Relaxed structures from a DFT study of Cl on O's site in free-standing monolayer SnO

They can include metastable forms and reference structures, such as a clean host or a free molecule. Learned potentials proposed many of the starting structures, and made any amorphous part.

A slab (ClO49Sn50, charge -1), relaxed in HSE06:
100
Lattice="18.8887 0 0 0 18.8887 0 0 0 18" pbc="T T F"
Sn 2.165 13.137 7.121
Sn 17.052 13.094 7.065
Sn 1.737 1.77 7.245
Sn 2.035 9.198 7.217
Sn 16.969 9.522 7.21
Sn 13.017 9.598 7.247
Sn 13.103 13.327 7.249
Sn 9.602 1.768 7.328
Sn 17.448 1.887 7.264
Sn 9.603 5.544 7.311
Sn 13.297 5.676 7.303
Sn 9.395 9.47 7.346
Sn 5.639 13.261 7.327
Sn 13.284 16.888 7.321
Sn 9.3 17.06 7.349
Sn 17.172 17.066 7.279
Sn 5.443 2.03 7.406
Sn 5.766 9.202 7.383
Sn 9.196 13.385 7.379
Sn 1.872 17.128 7.375
Sn 5.451 17.299 7.397
Sn 13.436 1.715 7.479
Sn 5.718 5.538 7.453
Sn 17.007 5.588 7.503
Sn 1.661 5.378 7.915
O 0.234 13.045 8.08
O 16.604 3.628 8.157
O 0.147 9.519 8.206
O 2.186 11.201 8.201
O 15.115 13.175 8.182
O 17.171 14.87 8.235
O 7.633 1.853 8.32
O 13.08 7.7 8.331
O 14.922 9.653 8.264
O 2.02 15.058 8.279
O 11.265 16.872 8.319
O 13.362 3.769 8.416
O 15.126 5.952 8.448
O 9.546 7.498 8.371
O 5.676 11.166 8.369
O 17.058 11.345 8.418
O 11.128 13.436 8.392
O 5.5 15.309 8.356
O 15.398 16.883 8.398
O 9.671 3.607 8.466
O 7.768 5.509 8.5
O 11.434 5.607 8.537
O 3.854 9.143 8.478
O 9.264 11.484 8.463
O 13.019 11.539 8.452
O 7.317 17.261 8.505
O 17.274 0.08 8.619
O 11.558 1.699 8.57
O 3.82 5.55 8.583
O 1.766 7.405 8.598
O 16.954 7.988 8.628
O 7.624 9.337 8.606
O 11.189 9.603 8.557
O 3.895 13.184 8.57
O 13.289 15.099 8.567
O 9.144 15.265 8.592
O 0.038 16.818 8.578
O 3.61 17.237 8.644
O 9.493 18.845 8.585
O 1.574 0.131 8.684
O 5.421 0.31 8.679
O 3.438 2.223 8.652
O 5.768 3.739 8.669
O 5.814 7.352 8.67
O 7.31 13.319 8.654
O 13.318 18.499 8.652
O 14.85 1.661 9.018
O 18.432 5.754 9.121
Sn 0.187 11.316 9.379
Sn 0.106 14.824 9.429
Sn 15.059 11.425 9.482
Sn 15.311 14.98 9.483
Sn 7.734 3.644 9.633
Sn 11.524 3.688 9.643
Sn 11.351 7.566 9.604
Sn 15.011 7.776 9.559
Sn 3.841 11.192 9.556
Sn 11.184 11.503 9.621
Sn 3.723 15.15 9.612
Sn 11.247 15.181 9.628
Sn 7.501 0.169 9.667
Sn 15.18 3.635 9.689
Sn 3.794 7.405 9.737
Sn 7.738 7.397 9.691
Sn 18.779 7.879 9.723
Sn 7.456 11.316 9.67
Sn 7.293 15.304 9.68
Sn 11.408 18.725 9.685
Sn 3.549 0.262 9.802
O 1.79 4.452 9.789
Sn 15.219 18.667 9.799
Sn 3.839 3.844 10.027
Sn 18.833 18.511 9.973
Cl 18.237 2.352 10.836
Sn 0.135 4.773 10.935

A slab (ClO49Sn50, charge -1), relaxed in HSE06:
100
Lattice="18.8887 0 0 0 18.8887 0 0 0 18" pbc="T T F"
Sn 1.893 2.061 7.201
Sn 16.997 9.378 7.448
Sn 17.078 13.022 7.412
Sn 5.81 1.908 7.46
Sn 1.948 5.608 7.494
Sn 2.171 9.386 7.455
Sn 5.755 9.412 7.538
Sn 13.144 13.11 7.504
Sn 2.033 13.161 7.457
Sn 16.981 16.88 7.514
Sn 1.688 17.244 7.532
Sn 9.639 1.764 7.615
Sn 13.332 1.884 7.649
Sn 5.751 5.428 7.57
Sn 9.554 5.644 7.559
Sn 13.125 5.749 7.64
Sn 9.258 9.507 7.588
Sn 13.064 9.527 7.551
Sn 9.26 13.382 7.61
Sn 5.582 13.479 7.592
Sn 13.352 16.859 7.579
Sn 9.462 16.972 7.573
Sn 16.973 5.753 7.689
Sn 5.401 17.251 7.67
Sn 17.068 1.873 7.932
O 3.783 2.377 7.97
O 16.536 18.803 8.299
O 1.679 0.369 8.379
O 0.153 9.378 8.415
O 5.718 11.44 8.512
O 15.161 13.001 8.481
O 1.822 15.039 8.514
O 7.469 17.022 8.536
O 1.477 3.65 8.61
O 9.682 3.731 8.635
O 0.12 5.944 8.629
O 5.72 7.304 8.636
O 2.137 7.576 8.64
O 15.05 9.492 8.555
O 0.142 12.996 8.575
O 11.189 13.207 8.643
O 17.097 14.811 8.636
O 5.756 0.178 8.682
O 13.135 3.838 8.721
O 3.746 5.426 8.703
O 7.702 5.523 8.672
O 9.379 7.59 8.687
O 11.111 9.597 8.695
O 2.095 11.195 8.656
O 17.097 11.182 8.652
O 9.161 11.471 8.703
O 13.275 14.869 8.716
O 11.535 16.887 8.706
O 13.422 18.795 8.702
O 7.851 1.856 8.792
O 15.19 2.191 8.787
O 14.974 5.807 8.791
O 16.975 7.65 8.801
O 13.08 7.748 8.773
O 4.04 9.386 8.779
O 13.11 11.339 8.815
O 3.784 13.261 8.771
O 7.364 13.518 8.823
O 15.19 16.687 8.834
O 18.78 16.969 8.764
O 9.574 18.711 8.811
O 11.474 1.743 8.851
O 5.85 3.64 8.884
O 11.321 5.78 8.891
O 7.437 9.404 8.883
O 9.435 15.217 8.857
O 5.385 15.419 8.865
O 3.31 17.221 8.966
O 17.1 4.176 9.13
Sn 3.788 3.512 9.723
Sn 0.141 11.176 9.729
Sn 0.051 14.858 9.725
Sn 3.909 7.414 9.845
Sn 0.163 7.723 9.78
Sn 3.906 11.332 9.84
Sn 15.137 11.273 9.787
Sn 15.202 14.796 9.833
Sn 7.764 3.693 9.91
Sn 11.383 3.754 9.942
Sn 7.545 7.421 9.872
Sn 11.211 7.684 9.924
Sn 15.027 7.71 9.881
Sn 11.16 11.415 9.875
Sn 7.389 11.451 9.888
Sn 11.375 15.055 9.884
Sn 3.517 15.251 9.921
Sn 7.401 15.362 9.927
Sn 15.219 18.631 9.91
Sn 11.484 18.739 9.918
Sn 7.537 18.885 9.855
Sn 15.077 3.938 10.011
Sn 0.104 4.283 10.096
Sn 2.667 0.004 10.207
Cl 18.172 1.572 10.417
Sn 18.745 17.782 10.799

A slab (ClO49Sn50, charge -2, net moment 1 μB), relaxed in HSE06:
100
Lattice="18.8887 0 0 0 18.8887 0 0 0 18" pbc="T T F"
Sn 1.903 2.116 7.225
Sn 5.791 1.89 7.55
Sn 1.945 5.682 7.52
Sn 2.223 9.448 7.512
Sn 16.919 9.442 7.498
Sn 17.011 13.044 7.507
Sn 1.665 17.31 7.534
Sn 2.052 13.17 7.576
Sn 17.044 16.777 7.605
Sn 5.775 5.422 7.673
Sn 9.561 5.55 7.674
Sn 13.09 5.744 7.675
Sn 16.962 5.847 7.671
Sn 5.824 9.43 7.667
Sn 9.272 9.514 7.732
Sn 12.969 9.55 7.665
Sn 9.655 1.716 7.76
Sn 13.395 1.81 7.753
Sn 13.12 13.215 7.765
Sn 9.268 13.441 7.826
Sn 5.633 13.523 7.789
Sn 13.371 16.811 7.796
Sn 9.469 17.05 7.781
Sn 5.377 17.237 7.803
Sn 17.056 1.812 7.911
O 3.77 2.466 7.995
O 0.099 12.571 8.088
O 16.46 18.758 8.204
O 1.829 0.378 8.35
O 0.157 9.414 8.362
O 1.459 3.715 8.607
O 0.104 6.022 8.604
O 14.933 9.475 8.616
O 5.787 11.414 8.645
O 13.183 3.827 8.733
O 3.742 5.468 8.744
O 9.394 7.524 8.734
O 2.152 7.625 8.682
O 2.24 11.247 8.733
O 7.48 17.13 8.738
O 18.807 17.171 8.67
O 5.643 0.189 8.815
O 7.762 1.844 8.825
O 9.702 3.623 8.813
O 7.741 5.447 8.801
O 14.946 5.862 8.767
O 5.786 7.268 8.768
O 12.988 7.719 8.829
O 16.942 7.719 8.83
O 16.931 11.172 8.769
O 15.052 13.065 8.779
O 15.221 2.156 8.878
O 4.104 9.36 8.868
O 11.061 9.581 8.901
O 13.03 11.345 8.939
O 9.184 11.497 8.865
O 11.166 13.284 8.917
O 17.236 14.636 8.939
O 11.488 16.948 8.883
O 13.493 18.712 8.904
O 11.583 1.706 8.955
O 5.82 3.655 8.984
O 11.313 5.696 8.981
O 7.501 9.383 9.035
O 3.956 13.307 9.039
O 1.681 14.695 8.984
O 13.236 14.971 9.029
O 9.403 15.288 9.039
O 5.446 15.483 9.039
O 15.326 16.599 8.97
O 3.26 17.096 8.968
O 9.582 18.804 9.041
O 17.067 4.275 9.079
O 7.39 13.535 9.057
Sn 0.113 11.219 9.68
Sn 3.742 3.562 9.762
Sn 0.151 7.795 9.772
Sn 3.913 7.432 9.911
Sn 14.983 7.709 9.909
Sn 15.073 11.241 9.928
Sn 7.45 0.047 9.996
Sn 7.737 3.64 10.019
Sn 11.468 3.71 10.029
Sn 15.116 3.972 10.007
Sn 7.591 7.38 9.978
Sn 11.188 7.618 10.019
Sn 3.966 11.333 9.974
Sn 15.355 18.595 9.966
Sn 0.048 4.314 10.08
Sn 11.136 11.42 10.061
Sn 7.419 11.454 10.052
Sn 15.304 14.792 10.08
Sn 11.334 15.138 10.122
Sn 3.49 15.199 10.103
Sn 7.387 15.429 10.117
Sn 11.53 18.765 10.098
Sn 2.692 18.821 10.229
Cl 18.183 1.668 10.275
Sn 0.008 14.458 10.288
Sn 0.084 17.375 10.775

A slab (ClO49Sn50, charge +1), relaxed in rev-vdW-DF2:
100
Lattice="19.0771 0 0 0 19.0771 0 0 0 18" pbc="T T F"
Sn 2.193 9.641 7.326
Sn 9.729 1.948 7.425
Sn 17.246 9.521 7.404
Sn 13.246 13.1 7.442
Sn 17.167 13.224 7.424
Sn 1.995 13.521 7.42
Sn 13.428 17.052 7.409
Sn 9.753 17.196 7.387
Sn 5.781 17.278 7.444
Sn 5.781 1.842 7.472
Sn 13.438 2.11 7.485
Sn 1.956 5.663 7.505
Sn 9.43 5.75 7.497
Sn 13.326 5.908 7.546
Sn 13.246 9.47 7.532
Sn 5.684 9.55 7.508
Sn 9.465 13.325 7.487
Sn 5.749 13.603 7.488
Sn 5.628 5.474 7.553
Sn 9.278 9.484 7.555
Sn 17.106 17.072 7.571
Sn 17.303 5.79 7.654
Sn 1.672 17.283 7.665
Sn 1.728 1.757 7.755
Sn 17.159 1.996 7.807
O 16.631 0 8.189
O 2.179 7.654 8.375
O 0.278 9.608 8.399
O 13.469 0.063 8.456
O 7.781 1.843 8.526
O 15.309 9.497 8.533
O 2.149 11.57 8.492
O 5.691 11.637 8.506
O 15.202 13.102 8.53
O 0.101 13.284 8.533
O 13.308 15.023 8.507
O 7.804 17.279 8.467
O 9.791 0.024 8.59
O 3.715 1.751 8.552
O 9.597 3.827 8.629
O 11.337 5.885 8.635
O 5.568 7.422 8.574
O 11.219 9.471 8.62
O 9.657 15.307 8.574
O 3.691 17.345 8.567
O 5.803 0.011 8.738
O 11.604 2.018 8.705
O 15.277 2.255 8.738
O 13.331 4.077 8.718
O 7.513 5.547 8.703
O 15.343 5.896 8.677
O 17.283 11.35 8.655
O 9.288 11.401 8.691
O 11.335 13.173 8.668
O 7.6 13.548 8.727
O 3.851 13.653 8.676
O 17.12 14.978 8.748
O 1.762 15.411 8.733
O 15.208 16.929 8.745
O 11.646 17.142 8.668
O 5.696 3.557 8.824
O 3.663 5.374 8.792
O 0.263 5.884 8.824
O 9.265 7.601 8.762
O 17.379 7.742 8.758
O 3.939 9.601 8.826
O 13.25 11.259 8.802
O 5.752 15.555 8.768
O 13.309 7.714 8.886
O 7.353 9.498 8.87
O 1.559 3.409 9.026
O 1.646 0.022 9.117
O 17.352 4.079 9.066
O 18.744 17.17 9.098
Sn 0.183 11.424 9.697
Sn 15.206 18.991 9.75
Sn 7.857 0.005 9.761
Sn 11.645 0.027 9.783
Sn 3.811 7.608 9.829
Sn 0.259 7.871 9.769
Sn 15.283 11.322 9.812
Sn 3.887 11.615 9.812
Sn 15.163 14.989 9.81
Sn 11.501 15.181 9.786
Sn 7.75 15.453 9.816
Sn 7.7 3.675 9.857
Sn 11.45 3.937 9.86
Sn 7.415 7.506 9.91
Sn 11.276 7.662 9.912
Sn 15.325 7.747 9.894
Sn 11.283 11.339 9.88
Sn 7.468 11.537 9.881
Sn 18.967 15.028 9.922
Sn 3.798 15.469 9.864
Sn 3.924 19.066 9.898
Sn 3.749 3.568 9.963
Sn 15.233 4.054 9.981
Sn 0.041 4.274 10.289
Cl 18.07 1.501 10.545
Sn 0.391 18.396 10.674

A slab (ClO49Sn50, net moment 1 μB), relaxed in rev-vdW-DF2:
100
Lattice="19.0771 0 0 0 19.0771 0 0 0 18" pbc="T T F"
Sn 2.205 13.198 7.183
Sn 17.188 13.291 7.207
Sn 13.533 1.692 7.299
Sn 9.654 1.814 7.275
Sn 9.718 5.593 7.261
Sn 13.452 5.739 7.257
Sn 2.011 9.329 7.28
Sn 13.152 9.75 7.292
Sn 17.073 9.687 7.274
Sn 13.188 13.497 7.346
Sn 17.273 1.842 7.411
Sn 1.75 1.87 7.36
Sn 5.569 2.054 7.374
Sn 5.756 5.636 7.408
Sn 17.129 5.844 7.439
Sn 5.856 9.279 7.386
Sn 9.54 9.538 7.352
Sn 5.752 13.331 7.358
Sn 9.307 13.514 7.404
Sn 13.4 17.063 7.357
Sn 17.343 17.061 7.381
Sn 1.97 17.187 7.363
Sn 9.384 17.267 7.357
Sn 5.526 17.438 7.407
Sn 1.671 5.542 7.842
O 16.747 3.812 7.976
O 0.23 13.194 8.178
O 7.659 1.914 8.31
O 13.538 3.684 8.33
O 13.253 7.77 8.304
O 0.057 9.634 8.288
O 15.223 13.382 8.325
O 2.144 15.131 8.304
O 11.639 1.744 8.446
O 7.827 5.579 8.429
O 9.708 7.511 8.383
O 15.046 9.796 8.384
O 5.805 11.237 8.413
O 2.164 11.29 8.369
O 5.591 15.425 8.374
O 11.377 17.128 8.386
O 15.399 1.614 8.541
O 9.745 3.666 8.465
O 11.633 5.606 8.49
O 3.912 9.25 8.491
O 17.179 11.517 8.54
O 9.385 11.551 8.464
O 11.201 13.578 8.51
O 17.338 15.056 8.497
O 15.448 17.021 8.478
O 7.392 17.446 8.54
O 9.548 0.021 8.602
O 1.618 0.146 8.636
O 3.491 2.237 8.598
O 5.786 3.813 8.644
O 3.818 5.651 8.559
O 15.232 5.934 8.575
O 17.039 8.03 8.64
O 7.756 9.367 8.624
O 11.334 9.667 8.635
O 13.128 11.686 8.56
O 3.997 13.235 8.631
O 9.247 15.459 8.607
O 0.188 16.898 8.597
O 13.458 18.848 8.583
O 5.481 0.321 8.681
O 5.866 7.422 8.71
O 1.758 7.548 8.672
O 7.442 13.433 8.724
O 13.335 15.282 8.69
O 3.672 17.382 8.714
O 17.454 18.887 8.7
O 18.606 5.845 9.055
Sn 0.152 11.439 9.513
Sn 7.793 3.73 9.634
Sn 11.66 3.684 9.605
Sn 15.343 3.769 9.556
Sn 11.506 7.6 9.629
Sn 15.097 7.864 9.645
Sn 15.165 11.584 9.629
Sn 0.208 14.941 9.564
Sn 7.566 0.198 9.707
O 1.763 4.439 9.67
Sn 7.843 7.434 9.714
Sn 3.935 11.255 9.652
Sn 7.587 11.381 9.728
Sn 11.266 11.606 9.722
Sn 3.832 15.236 9.679
Sn 15.36 15.159 9.671
Sn 11.302 15.385 9.728
Sn 7.392 15.453 9.736
Sn 11.512 18.994 9.683
Sn 3.621 0.239 9.826
Sn 3.851 7.501 9.784
Sn 18.911 7.966 9.784
Sn 15.397 18.894 9.756
Sn 3.869 3.907 9.988
Sn 0.041 18.598 10.003
Cl 18.328 2.278 10.435
Sn 0.082 4.726 10.817

A slab (ClO49Sn50, charge -1), relaxed in rev-vdW-DF2:
100
Lattice="19.0771 0 0 0 19.0771 0 0 0 18" pbc="T T F"
Sn 1.876 2.095 7.167
Sn 5.862 1.938 7.44
Sn 17.248 13.167 7.427
Sn 1.938 5.687 7.498
Sn 2.189 9.479 7.47
Sn 17.151 9.508 7.467
Sn 2.072 13.297 7.47
Sn 13.253 13.277 7.527
Sn 17.163 17.043 7.516
Sn 1.704 17.401 7.53
Sn 9.742 1.782 7.622
Sn 5.789 5.483 7.563
Sn 9.661 5.69 7.565
Sn 5.812 9.49 7.559
Sn 9.348 9.604 7.606
Sn 13.18 9.648 7.574
Sn 9.324 13.54 7.632
Sn 5.63 13.622 7.618
Sn 13.481 17.027 7.587
Sn 9.532 17.178 7.595
Sn 13.476 1.895 7.662
Sn 13.272 5.814 7.664
Sn 17.115 5.827 7.702
Sn 5.411 17.463 7.686
Sn 17.24 1.917 7.924
O 3.794 2.456 7.898
O 16.714 18.999 8.273
O 1.682 0.387 8.366
O 0.141 9.498 8.434
O 5.765 11.544 8.541
O 15.296 13.162 8.498
O 1.856 15.221 8.524
O 1.471 3.695 8.614
O 15.181 9.624 8.592
O 0.166 13.133 8.584
O 7.512 17.252 8.585
O 5.744 0.227 8.731
O 9.783 3.759 8.67
O 3.761 5.499 8.71
O 7.776 5.566 8.673
O 0.082 6.013 8.663
O 5.778 7.373 8.661
O 9.481 7.65 8.705
O 2.125 7.657 8.685
O 11.215 9.697 8.744
O 2.13 11.308 8.678
O 17.257 11.327 8.706
O 9.247 11.593 8.727
O 11.27 13.378 8.681
O 17.281 14.961 8.674
O 11.616 17.069 8.714
O 13.55 18.97 8.719
O 7.897 1.889 8.767
O 13.303 3.875 8.76
O 15.134 5.877 8.849
O 13.211 7.833 8.801
O 17.125 7.757 8.83
O 4.073 9.461 8.815
O 3.82 13.403 8.835
O 13.39 15.046 8.775
O 15.36 16.859 8.836
O 18.98 17.147 8.804
O 11.61 1.771 8.88
O 15.341 2.154 8.861
O 5.882 3.681 8.891
O 11.449 5.826 8.926
O 7.518 9.49 8.925
O 13.214 11.488 8.854
O 7.423 13.653 8.881
O 9.483 15.402 8.896
O 5.437 15.583 8.879
O 9.662 18.935 8.86
O 3.367 17.421 8.975
O 17.254 4.176 9.126
Sn 3.787 3.535 9.721
Sn 0.139 7.821 9.826
Sn 0.15 11.306 9.774
Sn 15.27 11.426 9.839
Sn 0.065 15.012 9.778
Sn 7.571 0.034 9.899
Sn 7.823 3.729 9.933
Sn 3.938 7.473 9.89
Sn 7.623 7.477 9.909
Sn 15.17 7.815 9.937
Sn 3.948 11.434 9.894
Sn 7.456 11.567 9.939
Sn 11.246 11.553 9.928
Sn 15.356 14.97 9.881
Sn 11.459 15.237 9.937
Sn 15.394 18.863 9.925
Sn 11.509 3.787 9.991
Sn 11.322 7.758 9.972
Sn 3.556 15.42 9.968
Sn 7.453 15.545 9.979
Sn 11.602 18.931 9.964
Sn 15.221 3.961 10.069
Sn 0.084 4.324 10.125
Sn 2.727 0.069 10.198
Cl 18.372 1.581 10.438
Sn 18.97 18.001 10.833

A slab (ClO49Sn50, charge -2, net moment 1 μB), relaxed in r2SCAN+rVV10:
100
Lattice="18.7767 0 0 0 18.7767 0 0 0 18" pbc="T T F"
Sn 1.867 2.039 7.191
Sn 5.761 1.865 7.527
Sn 1.91 5.617 7.494
Sn 2.186 9.381 7.479
Sn 16.821 9.393 7.482
Sn 16.896 12.986 7.489
Sn 2.055 13.111 7.519
Sn 5.708 5.384 7.647
Sn 16.923 16.683 7.609
Sn 1.656 17.037 7.58
Sn 9.495 5.524 7.679
Sn 13.034 5.694 7.701
Sn 16.849 5.773 7.669
Sn 5.763 9.345 7.66
Sn 9.223 9.441 7.74
Sn 12.908 9.485 7.675
Sn 9.583 1.708 7.774
Sn 13.312 1.799 7.78
Sn 13.029 13.138 7.767
Sn 9.213 13.338 7.831
Sn 5.607 13.419 7.773
Sn 13.29 16.726 7.811
Sn 9.397 16.953 7.798
Sn 5.321 17.128 7.813
Sn 16.955 1.829 7.89
O 3.737 2.436 7.944
O 0.106 12.573 8.117
O 16.35 18.659 8.208
O 1.837 0.305 8.312
O 0.137 9.361 8.342
O 1.457 3.654 8.6
O 0.084 5.95 8.608
O 14.862 9.427 8.639
O 3.695 5.421 8.726
O 2.108 7.561 8.655
O 2.193 11.174 8.699
O 5.727 11.34 8.659
O 18.668 17.072 8.706
O 5.577 0.197 8.83
O 7.7 1.83 8.84
O 9.615 3.62 8.829
O 13.123 3.795 8.801
O 7.658 5.431 8.792
O 14.888 5.8 8.81
O 5.713 7.236 8.754
O 9.337 7.472 8.774
O 12.946 7.651 8.85
O 16.845 7.662 8.817
O 16.846 11.129 8.759
O 14.971 13.002 8.764
O 7.411 17.025 8.774
O 15.134 2.103 8.94
O 4.04 9.301 8.871
O 11.023 9.499 8.915
O 9.142 11.388 8.879
O 11.09 13.196 8.943
O 17.118 14.59 8.922
O 1.686 14.754 8.856
O 11.406 16.852 8.91
O 13.391 18.628 8.926
O 11.485 1.713 8.979
O 5.764 3.621 8.955
O 11.252 5.655 8.993
O 7.436 9.314 9.033
O 12.962 11.282 8.955
O 3.865 13.215 8.976
O 13.147 14.88 9.049
O 5.426 15.328 9.037
O 15.207 16.524 8.985
O 3.319 16.99 9.002
O 16.969 4.175 9.073
O 7.36 13.412 9.07
O 9.332 15.19 9.052
O 9.504 18.692 9.078
Sn 3.677 3.497 9.739
Sn 0.124 11.172 9.687
Sn 0.136 7.742 9.768
Sn 3.851 7.364 9.909
Sn 14.923 7.661 9.938
Sn 15.002 11.191 9.941
Sn 7.378 0.049 10.029
Sn 7.655 3.628 10.027
Sn 7.514 7.326 9.993
Sn 3.903 11.253 9.965
Sn 15.27 18.543 9.989
Sn 11.377 3.691 10.069
Sn 15.034 3.927 10.061
Sn 0.059 4.258 10.088
Sn 11.138 7.564 10.051
Sn 11.076 11.335 10.088
Sn 7.364 11.359 10.07
Sn 15.205 14.719 10.094
Sn 3.487 15.09 10.102
Sn 7.344 15.31 10.14
Sn 11.447 18.66 10.135
Cl 18.155 1.612 10.212
Sn 0.039 14.398 10.215
Sn 11.257 15.046 10.152
Sn 2.694 18.741 10.197
Sn 0.073 17.289 10.809

A slab (ClO49Sn50, charge -2, net moment 1 μB), relaxed in rev-vdW-DF2:
100
Lattice="19.0771 0 0 0 19.0771 0 0 0 18" pbc="T T F"
Sn 1.875 2.093 7.163
Sn 5.835 1.894 7.507
Sn 1.933 5.733 7.49
Sn 2.224 9.541 7.478
Sn 17.094 9.557 7.484
Sn 17.176 13.198 7.484
Sn 2.091 13.325 7.509
Sn 5.797 5.466 7.625
Sn 5.863 9.505 7.649
Sn 17.207 16.944 7.606
Sn 1.667 17.314 7.567
Sn 9.654 5.6 7.658
Sn 13.241 5.798 7.683
Sn 17.115 5.896 7.669
Sn 9.361 9.603 7.723
Sn 13.102 9.656 7.665
Sn 9.748 1.731 7.763
Sn 13.529 1.82 7.766
Sn 13.232 13.364 7.772
Sn 9.346 13.578 7.829
Sn 5.694 13.656 7.776
Sn 13.502 16.982 7.808
Sn 9.545 17.24 7.793
Sn 5.4 17.42 7.807
Sn 17.223 1.847 7.889
O 3.779 2.522 7.876
O 0.117 12.727 8.047
O 16.589 18.953 8.156
O 1.876 0.322 8.275
O 0.146 9.515 8.345
O 1.464 3.728 8.589
O 0.082 6.064 8.626
O 15.088 9.594 8.629
O 5.827 11.53 8.643
O 3.754 5.521 8.718
O 5.818 7.345 8.736
O 9.484 7.586 8.742
O 2.147 7.696 8.668
O 2.251 11.366 8.703
O 18.967 17.373 8.721
O 5.637 0.216 8.848
O 7.821 1.859 8.81
O 9.782 3.667 8.826
O 13.34 3.861 8.774
O 7.787 5.499 8.77
O 15.115 5.917 8.805
O 13.134 7.794 8.839
O 17.108 7.806 8.838
O 17.11 11.32 8.768
O 15.201 13.218 8.769
O 7.524 17.327 8.766
O 15.372 2.124 8.947
O 5.848 3.671 8.943
O 4.121 9.452 8.871
O 11.176 9.666 8.913
O 9.273 11.593 8.866
O 11.253 13.428 8.945
O 17.411 14.807 8.944
O 1.706 14.982 8.862
O 11.584 17.122 8.904
O 13.607 18.908 8.927
O 11.688 1.737 8.981
O 11.435 5.747 8.988
O 7.56 9.466 9.038
O 13.151 11.475 8.961
O 3.946 13.441 9
O 5.506 15.607 9.045
O 15.469 16.775 8.982
O 3.353 17.271 8.996
O 17.228 4.254 9.061
O 7.465 13.652 9.086
O 13.355 15.126 9.075
O 9.467 15.456 9.063
O 9.664 19.002 9.088
Sn 3.726 3.561 9.715
Sn 0.132 11.375 9.683
Sn 0.141 7.883 9.787
Sn 3.929 7.489 9.912
Sn 15.143 7.803 9.942
Sn 15.232 11.38 9.949
Sn 7.489 0.069 10.031
Sn 7.775 3.678 10.017
Sn 7.642 7.435 9.981
Sn 11.302 7.69 10.044
Sn 3.984 11.442 9.974
Sn 15.518 18.842 9.975
Sn 11.572 3.751 10.065
Sn 15.267 3.995 10.056
Sn 0.041 4.325 10.09
Sn 11.233 11.531 10.092
Sn 7.479 11.553 10.073
Sn 15.453 14.954 10.112
Sn 3.535 15.345 10.116
Sn 11.637 18.957 10.144
Cl 18.419 1.624 10.247
Sn 11.425 15.3 10.167
Sn 7.453 15.584 10.154
Sn 2.759 19.07 10.171
Sn 0.051 14.643 10.257
Sn 0.12 17.577 10.837
